Relaxed crystal structures

ZrSi2N4 (P-3m1), relaxed in r2SCAN+rVV10:
{"group": "P-3m1", "cell": {"a": 3.042, "c": 9.625}, "sites": [["Zr", "1a", 0, 0, 0], ["N", "2d", "1/3", "2/3", 0.1284], ["Si", "2d", "1/3", "2/3", 0.3091], ["N", "2d", "2/3", "1/3", 0.3564]]}

ZrGe2N4 (P-3m1), relaxed in r2SCAN+rVV10:
{"group": "P-3m1", "cell": {"a": 3.158, "c": 9.722}, "sites": [["Zr", "1a", 0, 0, 0], ["N", "2d", "1/3", "2/3", 0.1216], ["Ge", "2d", "1/3", "2/3", 0.3125], ["N", "2d", "2/3", "1/3", 0.3674]]}

ZrGe2N4 (R-3m), relaxed in r2SCAN+rVV10:
{"group": "R-3m", "cell": {"a": 3.172, "c": 28.829}, "sites": [["Zr", "3a", 0, 0, 0], ["N", "6c", 0, 0, 0.2929], ["Ge", "6c", 0, 0, 0.2288], ["N", "6c", 0, 0, 0.1225]]}

Zr3N4 (I-43d), relaxed in r2SCAN+rVV10:
{"group": "I-43d", "cell": {"a": 6.756}, "sites": [["Zr", "12a", 0.375, 0, 0.25], ["N", "16c", 0.0663, 0.0663, 0.0663]]}
